Relaxed point defects in C9Ta8Na2 (R-3m)

Each is one defect in a periodic cell, named by the atoms that it adds and removes. Nearby atoms may have rearranged, and its site needn't be the most stable one. Unless it was free, the lattice is the bulk crystal's, which may come from another functional.

One interstitial He atom (C63HeNa14Ta56), relaxed in r2SCAN with the lattice free:
134
Lattice="-7.9398 -2.7504 0 6.3519 -5.5009 0 -19.0556 3.6672 27.3146" pbc="T T T"
Ta -1.587 -6.418 1.24
Ta 1.589 -6.418 1.24
Ta -6.351 -3.668 1.241
Ta -3.175 -3.668 1.241
Ta 0.001 -3.668 1.24
Ta 3.177 -3.668 1.241
Ta -1.587 -0.918 1.241
C -3.175 -7.335 2.526
C -4.763 -4.585 2.526
C -1.587 -4.585 2.526
C 1.589 -4.585 2.526
C -6.351 -1.834 2.526
C -3.175 -1.834 2.526
C 0.001 -1.834 2.526
Ta -6.351 -5.501 3.824
Ta -3.176 -5.502 3.824
Ta 0.001 -5.502 3.824
Ta -7.939 -2.751 3.824
Ta -4.763 -2.751 3.824
Ta -1.587 -2.751 3.824
Ta -3.175 -0.001 3.824
C -4.763 -6.418 5.097
C -9.527 -3.668 5.097
C -6.351 -3.668 5.097
C -3.175 -3.668 5.097
C 0.001 -3.668 5.097
C -7.939 -0.918 5.097
C -4.763 -0.918 5.097
Ta -7.94 -4.584 6.369
Ta -4.763 -4.585 6.368
Ta -1.588 -4.585 6.368
Ta 1.589 -4.584 6.368
Ta -9.527 -1.835 6.369
Ta -6.351 -1.835 6.368
Ta -3.175 -1.834 6.369
C -6.351 -5.501 7.633
C -3.175 -5.502 7.633
C -11.114 -2.751 7.632
C -7.939 -2.752 7.632
C -4.763 -2.751 7.633
C -1.588 -2.75 7.632
C -6.351 -0.001 7.632
Ta -7.938 -6.419 9.076
Ta -9.527 -3.668 9.083
Ta -6.35 -3.669 9.079
Ta -3.176 -3.668 9.079
Ta -11.115 -0.916 9.079
Ta -7.939 -0.916 9.076
Ta -4.765 -0.918 9.076
C -11.116 -4.586 10.092
C -7.938 -4.585 10.092
C -4.763 -4.585 10.09
C -12.706 -1.833 10.085
C -9.527 -1.833 10.092
C -6.349 -1.832 10.085
C -7.939 0.913 10.085
Na -9.527 -5.534 11.777
Na -14.291 -2.751 11.817
Na -4.766 -2.752 11.816
Na -11.143 -2.735 11.777
Na -7.911 -2.735 11.777
Na -12.701 -0.003 11.816
Na -9.526 0.002 11.816
He -9.527 -3.668 14.519
Na -15.875 -1.839 15.439
Na -12.709 -1.835 15.439
Na -6.349 -1.829 15.439
Na -11.115 0.916 15.44
Na -11.187 -4.629 15.489
Na -9.529 -1.75 15.489
Na -14.217 0.876 15.489
C -12.708 -5.505 17.171
C -14.291 -2.751 17.162
C -11.116 -2.751 17.152
C -7.939 -2.751 17.152
C -15.879 -0.001 17.152
C -12.698 -0.004 17.171
C -9.527 0.006 17.171
Ta -15.877 -3.668 18.175
Ta -12.704 -3.666 18.175
Ta -9.527 -3.668 18.161
Ta -17.466 -0.917 18.179
Ta -14.292 -0.919 18.175
Ta -11.115 -0.918 18.179
Ta -12.703 1.833 18.179
C -14.292 -4.585 19.618
C -19.055 -1.834 19.621
C -15.879 -1.834 19.618
C -12.703 -1.835 19.618
C -9.526 -1.836 19.618
C -17.466 0.918 19.618
C -14.293 0.916 19.618
Ta -17.467 -2.75 20.886
Ta -14.291 -2.751 20.885
Ta -11.114 -2.752 20.882
Ta -22.232 -0.001 20.882
Ta -19.056 -0.001 20.886
Ta -15.878 0 20.882
Ta -12.702 -0.001 20.886
C -15.879 -3.668 22.154
C -12.703 -3.668 22.154
C -20.643 -0.917 22.154
C -17.467 -0.918 22.154
C -14.291 -0.917 22.154
C -11.115 -0.918 22.154
C -15.879 1.833 22.154
Ta -17.467 -4.584 23.427
Ta -19.055 -1.834 23.429
Ta -15.879 -1.834 23.428
Ta -12.703 -1.835 23.428
Ta -20.643 0.916 23.428
Ta -17.467 0.916 23.427
Ta -14.291 0.916 23.427
C -20.643 -2.751 24.725
C -17.467 -2.751 24.725
C -14.291 -2.751 24.725
C -22.231 -0.001 24.725
C -19.055 -0.001 24.725
C -15.879 0 24.725
C -17.467 2.75 24.725
Ta -19.055 -3.668 26.011
Ta -23.819 -0.918 26.011
Ta -20.643 -0.918 26.011
Ta -17.467 -0.918 26.011
Ta -14.291 -0.918 26.011
Ta -22.231 1.833 26.011
Ta -19.055 1.833 26.011
C -22.231 -1.834 27.283
C -19.055 -1.834 27.283
C -15.879 -1.834 27.283
C -12.703 -1.834 27.283
C -23.819 0.916 27.283
C -20.643 0.916 27.283
C -17.467 0.916 27.283
